Relaxed structures from a DFT study of InBr3 adsorbed on hydroxylated α-Al2O3(0001), with 15.3 bridging OH per nm²

They can include metastable forms and reference structures, such as a clean host or a free molecule. Learned potentials proposed many of the starting structures, and made any amorphous part.

The free adsorbate (3 Br and 1 In atoms), relaxed in r2SCAN+rVV10:
4
pbc="F F F"
In 0 0 0
Br -2.319 -0.752 -0.042
Br 1.266 -0.062 2.084
Br 1.054 0.815 -2.042

A slab (49 Al, 21 H and 84 O atoms), relaxed in r2SCAN+rVV10 with the first 35 atoms held:
154
Lattice="12.5758 0 0 -6.2879 10.891 0 0 0 24" pbc="T T F"
Al 0.001 0 5
Al 8.085 1.556 5
Al 3.594 3.112 5
Al -0.897 4.668 5
Al 7.187 6.224 5
Al 2.696 7.78 5
Al -1.796 9.335 5
O 11.002 0.59 5.137
O 1.299 1.069 5.137
O 3.871 1.453 5.137
O 6.511 2.146 5.137
O 9.383 2.625 5.137
O -0.621 3.009 5.137
O 2.019 3.702 5.137
O 4.892 4.181 5.137
O 7.464 4.565 5.137
O -2.472 5.258 5.137
O 0.401 5.737 5.137
O 2.972 6.121 5.137
O 5.612 6.814 5.137
O -4.091 7.293 5.137
O -1.519 7.677 5.137
O 1.121 8.369 5.137
O 3.994 8.848 5.137
O 6.565 9.233 5.137
O -3.37 9.925 5.137
O -0.498 10.404 5.137
O 2.074 10.789 5.137
Al 5.391 1.038 6.002
Al 0.899 2.594 6.002
Al 8.984 4.149 6.002
Al 4.492 5.705 6.002
Al 0.001 7.261 6.002
Al -4.49 8.817 6.002
Al 3.594 10.373 6.002
Al 2.695 0.52 6.282
Al 10.781 2.075 6.281
Al 6.288 3.63 6.281
Al 1.797 5.186 6.281
Al -2.693 6.743 6.28
Al 5.391 8.299 6.28
Al 0.898 9.855 6.28
O 4.275 0.066 7.278
O 6.79 0.561 7.275
O 9.598 0.934 7.278
O -0.217 1.622 7.278
O 2.297 2.116 7.277
O 5.106 2.491 7.28
O 7.869 3.179 7.281
O 10.382 3.673 7.278
O 0.616 4.046 7.278
O 3.378 4.734 7.284
O 5.89 5.227 7.281
O 8.699 5.603 7.28
O -1.114 6.289 7.28
O 1.401 6.782 7.278
O 4.209 7.156 7.281
O 6.968 7.841 7.28
O -3.094 8.336 7.279
O -0.284 8.711 7.276
O 2.48 9.401 7.279
O 4.992 9.893 7.277
O -4.777 10.265 7.28
Al 8.086 1.555 8.149
Al 7.186 6.223 8.144
Al 2.696 7.779 8.144
Al -1.797 9.335 8.147
Al 0.001 0 8.155
Al 3.593 3.108 8.159
Al -0.894 4.666 8.153
Al 5.384 1.042 8.611
Al 0.897 2.591 8.614
Al 8.986 4.15 8.611
Al 4.486 5.702 8.613
Al -0.005 7.261 8.609
Al -4.493 8.821 8.614
Al 3.595 10.377 8.609
O 8.363 0.122 9.46
O 11.191 0.47 9.466
O 1.112 0.959 9.457
O 3.868 1.679 9.464
O 6.697 2.035 9.466
O 9.201 2.52 9.466
O -0.623 3.236 9.46
O 2.203 3.591 9.47
O 4.705 4.078 9.473
O 7.462 4.789 9.462
O -2.291 5.152 9.47
O 0.214 5.634 9.466
O 2.974 6.346 9.473
O 5.784 6.699 9.485
O 8.286 7.192 9.478
O -1.52 7.903 9.461
O 1.304 8.259 9.46
O 3.806 8.746 9.469
O 6.558 9.434 9.466
O -3.182 9.814 9.464
O -0.674 10.3 9.454
Al 2.694 0.514 10.413
Al 10.794 2.067 10.384
Al 6.285 3.625 10.383
Al 1.794 5.18 10.391
Al -2.691 6.756 10.394
Al 5.379 8.301 10.384
Al 0.903 9.859 10.38
Al 0.01 0.012 10.727
Al 8.071 1.579 10.719
Al 3.565 3.12 10.738
Al -0.926 4.693 10.725
Al 7.183 6.23 10.705
Al 2.655 7.795 10.705
Al -1.798 9.369 10.712
O 6.944 0.448 11.603
H 4.841 0.618 11.631
O 9.61 1.092 11.563
O -0.418 1.538 11.613
O 2.422 1.997 11.589
O 5.119 2.66 11.566
O 7.67 3.101 11.626
O -2.045 3.552 11.61
H 8.433 3.705 11.643
O 0.615 4.217 11.569
O 3.164 4.648 11.637
O 6.062 5.109 11.635
O 8.717 5.772 11.57
O -1.327 6.219 11.628
O 1.539 6.668 11.607
O 4.172 7.377 11.649
O -2.949 8.259 11.591
O -0.265 8.88 11.56
O 2.275 9.326 11.62
O 5.164 9.778 11.626
H 3.015 9.958 11.626
O -4.753 10.484 11.606
O -2.191 10.886 11.609
H 0.345 2.139 11.651
H 3.919 5.254 11.689
H -0.571 6.831 11.656
O 6.749 7.731 11.656
H -4.531 9.545 11.698
H 7.328 0.166 12.436
H 2.663 1.635 12.445
H -1.642 3.264 12.433
H 6.505 4.75 12.409
H 1.944 6.386 12.43
H 6.247 7.405 12.409
H 4.124 7.922 12.439
H 9.788 1.343 12.469
H 5.274 2.882 12.483
H 0.787 4.463 12.476
H 8.895 6.04 12.471
H -2.614 8.018 12.457
H -0.109 9.145 12.465
H 5.619 9.594 12.452
